Relaxed crystal structures

ZrNbAl (P4/nmm), relaxed in r2SCAN:
{"group": "P4/nmm", "origin": 2, "cell": {"a": 3.402, "c": 10.044}, "sites": [["Zr", "2c", 0.25, 0.25, 0.1001], ["Nb", "2c", 0.25, 0.25, 0.4284], ["Al", "2c", 0.25, 0.25, 0.7177]]}

ZrNbAl (P63/mmc), relaxed in r2SCAN:
{"group": "P6_3/mmc", "cell": {"a": 4.812, "c": 5.616}, "sites": [["Nb", "2a", 0, 0, 0], ["Al", "2c", "1/3", "2/3", 0.25], ["Zr", "2d", "1/3", "2/3", 0.75]]}

ZrNbAl (P2/m), relaxed in r2SCAN:
{"group": "P2/m", "cell": {"a": 10.286, "b": 5.324, "c": 10.199, "beta": 89.83}, "sites": [["Al", "1a", 0, 0, 0], ["Al", "1h", 0.5, 0.5, 0.5], ["Zr", "2m", 0.4007, 0, 0.3927], ["Zr", "2n", 0.1008, 0.5, 0.8973], ["Nb", "2m", 0.4652, 0, 0.1227], ["Zr", "2m", 0.1328, 0, 0.4597], ["Zr", "2n", 0.3679, 0.5, 0.962], ["Zr", "2n", 0.0381, 0.5, 0.6319], ["Al", "2m", 0.7384, 0, 0.0681], ["Al", "2m", 0.07, 0, 0.7422], ["Al", "2n", 0.4326, 0.5, 0.2379], ["Al", "2n", 0.7563, 0.5, 0.5698], ["Nb", "4o", 0.1832, 0.2513, 0.1783], ["Nb", "4o", 0.3219, 0.7522, 0.6811]]}

ZrNbAl (Pmmm), relaxed in r2SCAN:
{"group": "Pmmm", "cell": {"a": 5.344, "b": 19.768, "c": 5.315}, "sites": [["Zr", "2q", 0, 0, 0.2597], ["Al", "1b", 0.5, 0, 0], ["Zr", "2p", 0.5, 0.0805, 0.5], ["Al", "4y", 0.2487, 0.1201, 0], ["Zr", "2n", 0, 0.1592, 0.5], ["Zr", "4v", 0.5, 0.2386, 0.2568], ["Al", "2m", 0, 0.246, 0], ["Nb", "2n", 0, 0.3068, 0.5], ["Al", "2p", 0.5, 0.3727, 0.5], ["Nb", "4y", 0.2597, 0.3733, 0], ["Nb", "2n", 0, 0.4343, 0.5], ["Nb", "2t", 0.5, 0.5, 0.2432], ["Al", "1e", 0, 0.5, 0]]}

ZrNbAl (Amm2), relaxed in r2SCAN:
{"group": "Amm2", "cell": {"a": 5.294, "b": 14.556, "c": 14.521}, "sites": [["Zr", "2a", 0, 0, 0], ["Zr", "2a", 0, 0, 0.2169], ["Zr", "4c", 0.2504, 0, 0.4285], ["Zr", "4e", 0.5, 0.1047, 0.6123], ["Zr", "8f", 0.2515, 0.1828, 0.1096], ["Nb", "4c", 0.2528, 0, 0.7919], ["Nb", "4d", 0, 0.17, 0.9035], ["Nb", "4d", 0, 0.1741, 0.3155], ["Nb", "4e", 0.5, 0.2024, 0.7824], ["Nb", "4e", 0.5, 0.2068, 0.4373], ["Al", "2a", 0, 0, 0.6143], ["Al", "2b", 0.5, 0, 0.1091], ["Al", "4d", 0, 0.1611, 0.7111], ["Al", "4d", 0, 0.1646, 0.5108], ["Al", "4e", 0.5, 0.0967, 0.9418], ["Al", "4e", 0.5, 0.1004, 0.275]]}

ZrNbAl (Pmm2), relaxed in r2SCAN:
{"group": "Pmm2", "cell": {"a": 5.331, "b": 5.321, "c": 19.72}, "sites": [["Nb", "2g", 0, 0.257, 0], ["Al", "1c", 0.5, 0, 0.9929], ["Zr", "1d", 0.5, 0.5, 0.0765], ["Al", "2e", 0.2477, 0, 0.1131], ["Zr", "1b", 0, 0.5, 0.1517], ["Zr", "2h", 0.5, 0.2563, 0.2322], ["Al", "1a", 0, 0, 0.2391], ["Nb", "1b", 0, 0.5, 0.3014], ["Al", "1d", 0.5, 0.5, 0.3657], ["Nb", "2e", 0.2579, 0, 0.3653], ["Nb", "1b", 0, 0.5, 0.4301], ["Zr", "2h", 0.5, 0.2555, 0.4993], ["Al", "1a", 0, 0, 0.4921], ["Zr", "1b", 0, 0.5, 0.5785], ["Al", "2e", 0.25, 0, 0.6181], ["Zr", "1d", 0.5, 0.5, 0.6572], ["Zr", "2g", 0, 0.2556, 0.7369], ["Al", "1c", 0.5, 0, 0.7438], ["Nb", "1d", 0.5, 0.5, 0.805], ["Al", "1b", 0, 0.5, 0.8713], ["Nb", "2e", 0.2395, 0, 0.8703], ["Nb", "1d", 0.5, 0.5, 0.9339]]}

ZrNbAl (Cmmm), relaxed in r2SCAN:
{"group": "Cmmm", "cell": {"a": 14.519, "b": 14.513, "c": 5.311}, "sites": [["Nb", "4i", 0, 0.3966, 0], ["Zr", "4h", 0.1067, 0, 0.5], ["Zr", "8o", 0.3198, 0, 0.2485], ["Zr", "8n", 0, 0.1841, 0.2479], ["Nb", "8p", 0.1687, 0.2974, 0], ["Nb", "8q", 0.2064, 0.1733, 0.5], ["Al", "2a", 0, 0, 0], ["Al", "2c", 0.5, 0, 0.5], ["Al", "8q", 0.0971, 0.3372, 0.5], ["Al", "8p", 0.1655, 0.1008, 0]]}

Zr2Nb2Al3 (P6/mmm), relaxed in r2SCAN:
{"group": "P6/mmm", "cell": {"a": 5.299, "c": 5.224}, "sites": [["Nb", "2e", 0, 0, 0.2671], ["Zr", "2d", "1/3", "2/3", 0.5], ["Al", "3f", 0.5, 0, 0]]}

ZrNbAl (Pmmm), relaxed in r2SCAN:
{"group": "Pmmm", "cell": {"a": 5.354, "b": 43.543, "c": 5.314}, "sites": [["Zr", "2q", 0, 0, 0.2603], ["Al", "1b", 0.5, 0, 0], ["Zr", "2p", 0.5, 0.0363, 0.5], ["Al", "4y", 0.25, 0.0545, 0], ["Zr", "2n", 0, 0.0726, 0.5], ["Zr", "4v", 0.5, 0.1089, 0.2603], ["Al", "2m", 0, 0.1089, 0], ["Zr", "2n", 0, 0.1453, 0.5], ["Al", "4y", 0.2502, 0.1634, 0], ["Zr", "2p", 0.5, 0.1814, 0.5], ["Zr", "4u", 0, 0.2177, 0.2601], ["Al", "2o", 0.5, 0.2178, 0], ["Zr", "2p", 0.5, 0.2546, 0.5], ["Al", "4y", 0.2506, 0.2725, 0], ["Zr", "2n", 0, 0.2892, 0.5], ["Nb", "4v", 0.5, 0.3235, 0.2576], ["Al", "2m", 0, 0.3269, 0], ["Nb", "2n", 0, 0.3528, 0.5], ["Al", "2p", 0.5, 0.3824, 0.5], ["Nb", "4y", 0.2523, 0.3831, 0], ["Nb", "2n", 0, 0.4116, 0.5], ["Nb", "4v", 0.5, 0.4413, 0.2469], ["Nb", "2m", 0, 0.4411, 0], ["Nb", "2n", 0, 0.4701, 0.5], ["Al", "1h", 0.5, 0.5, 0.5], ["Nb", "2k", 0.2511, 0.5, 0]]}

ZrNbAl (P6mm), no spin, relaxed in r2SCAN:
{"group": "P6mm", "cell": {"a": 5.32, "c": 48.202}, "sites": [["Zr", "2b", "1/3", "2/3", 0], ["Zr", "2b", "1/3", "2/3", 0.1164], ["Zr", "2b", "1/3", "2/3", 0.2279], ["Zr", "2b", "1/3", "2/3", 0.3364], ["Zr", "2b", "1/3", "2/3", 0.4471], ["Zr", "2b", "1/3", "2/3", 0.5579], ["Zr", "2b", "1/3", "2/3", 0.6662], ["Zr", "2b", "1/3", "2/3", 0.7745], ["Zr", "2b", "1/3", "2/3", 0.8837], ["Nb", "3c", 0.5, 0, 0.0586], ["Al", "3c", 0.5, 0, 0.1736], ["Al", "3c", 0.5, 0, 0.2821], ["Al", "3c", 0.5, 0, 0.3907], ["Al", "3c", 0.5, 0, 0.5036], ["Al", "3c", 0.5, 0, 0.6121], ["Al", "3c", 0.5, 0, 0.7204], ["Al", "3c", 0.5, 0, 0.8288], ["Nb", "3c", 0.5, 0, 0.9414], ["Nb", "1a", 0, 0, 0.0269], ["Nb", "1a", 0, 0, 0.0906], ["Zr", "1a", 0, 0, 0.1446], ["Nb", "1a", 0, 0, 0.2029], ["Nb", "1a", 0, 0, 0.253], ["Nb", "1a", 0, 0, 0.3112], ["Nb", "1a", 0, 0, 0.3612], ["Zr", "1a", 0, 0, 0.4201], ["Zr", "1a", 0, 0, 0.4742], ["Nb", "1a", 0, 0, 0.533], ["Nb", "1a", 0, 0, 0.5833], ["Nb", "1a", 0, 0, 0.6412], ["Nb", "1a", 0, 0, 0.6916], ["Nb", "1a", 0, 0, 0.7493], ["Nb", "1a", 0, 0, 0.7998], ["Nb", "1a", 0, 0, 0.8568], ["Nb", "1a", 0, 0, 0.9087], ["Nb", "1a", 0, 0, 0.9729]]}

ZrNbAl (Cm), no spin, relaxed in r2SCAN:
{"group": "Cm", "cell": {"a": 67.854, "b": 5.33, "c": 5.296, "beta": 89.91}, "sites": [["Zr", "2a", 0, 0, 0.262], ["Zr", "2a", 0, 0, 0.7417], ["Al", "2a", 0.5, 0, 0.002], ["Zr", "2a", 0.5233, 0, 0.5034], ["Zr", "2a", 0.4767, 0, 0.5016], ["Al", "4b", 0.0351, 0.2499, 0.0001], ["Al", "4b", 0.9648, 0.2513, 0.0018], ["Zr", "2a", 0.0462, 0, 0.5063], ["Zr", "2a", 0.954, 0, 0.502], ["Zr", "2a", 0.5689, 0, 0.2639], ["Nb", "2a", 0.5692, 0, 0.7458], ["Nb", "2a", 0.4318, 0, 0.2633], ["Nb", "2a", 0.4318, 0, 0.7416], ["Al", "2a", 0.0714, 0, 0.9989], ["Al", "2a", 0.9294, 0, 0.0024], ["Nb", "2a", 0.0892, 0, 0.5062], ["Nb", "2a", 0.912, 0, 0.5028], ["Nb", "2a", 0.6086, 0, 0.5063], ["Nb", "2a", 0.3929, 0, 0.5032], ["Nb", "4b", 0.1086, 0.2534, 0.0058], ["Nb", "4b", 0.8929, 0.2555, 0.0032], ["Nb", "2a", 0.128, 0, 0.5081], ["Nb", "2a", 0.8737, 0, 0.5036], ["Al", "2a", 0.1452, 0, 0.0081], ["Al", "2a", 0.8564, 0, 0.004], ["Nb", "2a", 0.6475, 0, 0.269], ["Nb", "2a", 0.6476, 0, 0.7472], ["Nb", "2a", 0.354, 0, 0.2649], ["Nb", "2a", 0.354, 0, 0.7432], ["Zr", "2a", 0.1698, 0, 0.5076], ["Zr", "2a", 0.8318, 0, 0.5045], ["Al", "4b", 0.1805, 0.2512, 0.0075], ["Al", "4b", 0.821, 0.2512, 0.0048], ["Zr", "2a", 0.6925, 0, 0.5075], ["Zr", "2a", 0.3091, 0, 0.505], ["Zr", "2a", 0.2159, 0, 0.2672], ["Zr", "2a", 0.2159, 0, 0.7466], ["Zr", "2a", 0.7857, 0, 0.2659], ["Zr", "2a", 0.7857, 0, 0.7452], ["Al", "2a", 0.7157, 0, 0.0069], ["Al", "2a", 0.2859, 0, 0.0056], ["Zr", "2a", 0.7392, 0, 0.5065], ["Zr", "2a", 0.2624, 0, 0.5061], ["Al", "4b", 0.2508, 0.25, 0.0063]]}

ZrNbAl (Pmm2), relaxed in r2SCAN:
{"group": "Pmm2", "cell": {"a": 5.355, "b": 5.316, "c": 43.54}, "sites": [["Zr", "2g", 0, 0.2603, 0], ["Al", "1c", 0.5, 0, 0], ["Zr", "1d", 0.5, 0.5, 0.0363], ["Zr", "1d", 0.5, 0.5, 0.9637], ["Al", "2e", 0.2499, 0, 0.0545], ["Al", "2e", 0.25, 0, 0.9455], ["Zr", "1b", 0, 0.5, 0.0726], ["Zr", "1b", 0, 0.5, 0.9274], ["Zr", "2h", 0.5, 0.2603, 0.1089], ["Zr", "2h", 0.5, 0.2603, 0.8911], ["Al", "1a", 0, 0, 0.1089], ["Al", "1a", 0, 0, 0.8911], ["Zr", "1b", 0, 0.5, 0.1454], ["Zr", "1b", 0, 0.5, 0.8546], ["Al", "2e", 0.2503, 0, 0.1634], ["Al", "2e", 0.2503, 0, 0.8366], ["Zr", "1d", 0.5, 0.5, 0.1814], ["Zr", "1d", 0.5, 0.5, 0.8186], ["Zr", "2g", 0, 0.2602, 0.2177], ["Zr", "2g", 0, 0.2601, 0.7823], ["Al", "1c", 0.5, 0, 0.2179], ["Al", "1c", 0.5, 0, 0.7822], ["Zr", "1d", 0.5, 0.5, 0.2546], ["Zr", "1d", 0.5, 0.5, 0.7454], ["Al", "2e", 0.2504, 0, 0.2725], ["Al", "2e", 0.2504, 0, 0.7275], ["Zr", "1b", 0, 0.5, 0.2889], ["Zr", "1b", 0, 0.5, 0.7109], ["Nb", "2h", 0.5, 0.2579, 0.3237], ["Nb", "2h", 0.5, 0.258, 0.6767], ["Al", "1a", 0, 0, 0.3271], ["Al", "1a", 0, 0, 0.6729], ["Nb", "1b", 0, 0.5, 0.3532], ["Nb", "1b", 0, 0.5, 0.6468], ["Al", "1d", 0.5, 0.5, 0.3822], ["Al", "1d", 0.5, 0.5, 0.6179], ["Nb", "2e", 0.2613, 0, 0.3828], ["Nb", "2e", 0.2527, 0, 0.6166], ["Nb", "1b", 0, 0.5, 0.4113], ["Nb", "1b", 0, 0.5, 0.5889], ["Nb", "2h", 0.5, 0.2483, 0.4407], ["Nb", "2h", 0.5, 0.2488, 0.5588], ["Al", "1a", 0, 0, 0.4405], ["Nb", "1a", 0, 0, 0.5586], ["Nb", "1b", 0, 0.5, 0.4692], ["Nb", "1b", 0, 0.5, 0.5294], ["Nb", "1d", 0.5, 0.5, 0.499], ["Nb", "2e", 0.2505, 0, 0.4994]]}

ZrNbAl (Pmmm), no spin, relaxed in r2SCAN:
{"group": "Pmmm", "cell": {"a": 5.353, "b": 43.521, "c": 5.314}, "sites": [["Zr", "2q", 0, 0, 0.2622], ["Al", "1b", 0.5, 0, 0], ["Zr", "2p", 0.5, 0.0366, 0.5], ["Al", "4y", 0.2529, 0.0545, 0], ["Zr", "2n", 0, 0.072, 0.5], ["Nb", "4v", 0.5, 0.1067, 0.2665], ["Al", "2m", 0, 0.1067, 0], ["Zr", "2n", 0, 0.1415, 0.5], ["Al", "4y", 0.2534, 0.1589, 0], ["Zr", "2p", 0.5, 0.1769, 0.5], ["Zr", "4u", 0, 0.2135, 0.2604], ["Al", "2o", 0.5, 0.2136, 0], ["Zr", "2p", 0.5, 0.2498, 0.5], ["Al", "4y", 0.2479, 0.268, 0], ["Zr", "2n", 0, 0.286, 0.5], ["Zr", "4v", 0.5, 0.3218, 0.2552], ["Al", "2m", 0, 0.3251, 0], ["Nb", "2n", 0, 0.3524, 0.5], ["Al", "2p", 0.5, 0.3829, 0.5], ["Nb", "4y", 0.2501, 0.3832, 0], ["Nb", "2n", 0, 0.4112, 0.5], ["Nb", "4v", 0.5, 0.4413, 0.247], ["Nb", "2m", 0, 0.4409, 0], ["Nb", "2n", 0, 0.47, 0.5], ["Al", "1h", 0.5, 0.5, 0.5], ["Nb", "2k", 0.2505, 0.5, 0]]}

ZrNbAl (I41md), relaxed in r2SCAN:
{"group": "I4_1md", "cell": {"a": 14.544, "c": 10.59}, "sites": [["Zr", "8b", 0, 0.1066, 0], ["Zr", "8b", 0, 0.1072, 0.4994], ["Zr", "8b", 0, 0.3165, 0.1241], ["Zr", "8b", 0, 0.316, 0.3807], ["Zr", "8b", 0, 0.3198, 0.869], ["Nb", "8b", 0, 0.3188, 0.6265], ["Nb", "16c", 0.1724, 0.206, 0.5], ["Nb", "16c", 0.1727, 0.2045, 1.0009], ["Al", "4a", 0, 0, 0.2535], ["Al", "4a", 0, 0, 0.7504], ["Al", "16c", 0.0989, 0.166, 0.7474], ["Al", "16c", 0.0997, 0.1633, 0.2527]]}

Nb3Al (Pm-3n), no spin, relaxed in r2SCAN:
{"group": "Pm-3n", "cell": {"a": 5.184}, "sites": [["Al", "2a", 0, 0, 0], ["Nb", "6c", 0.25, 0, 0.5]]}

Nb7Al (Pm-3), no spin, relaxed in r2SCAN:
{"group": "Pm-3", "cell": {"a": 5.231}, "sites": [["Al", "1a", 0, 0, 0], ["Nb", "1b", 0.5, 0.5, 0.5], ["Nb", "6f", 0.2523, 0, 0.5]]}
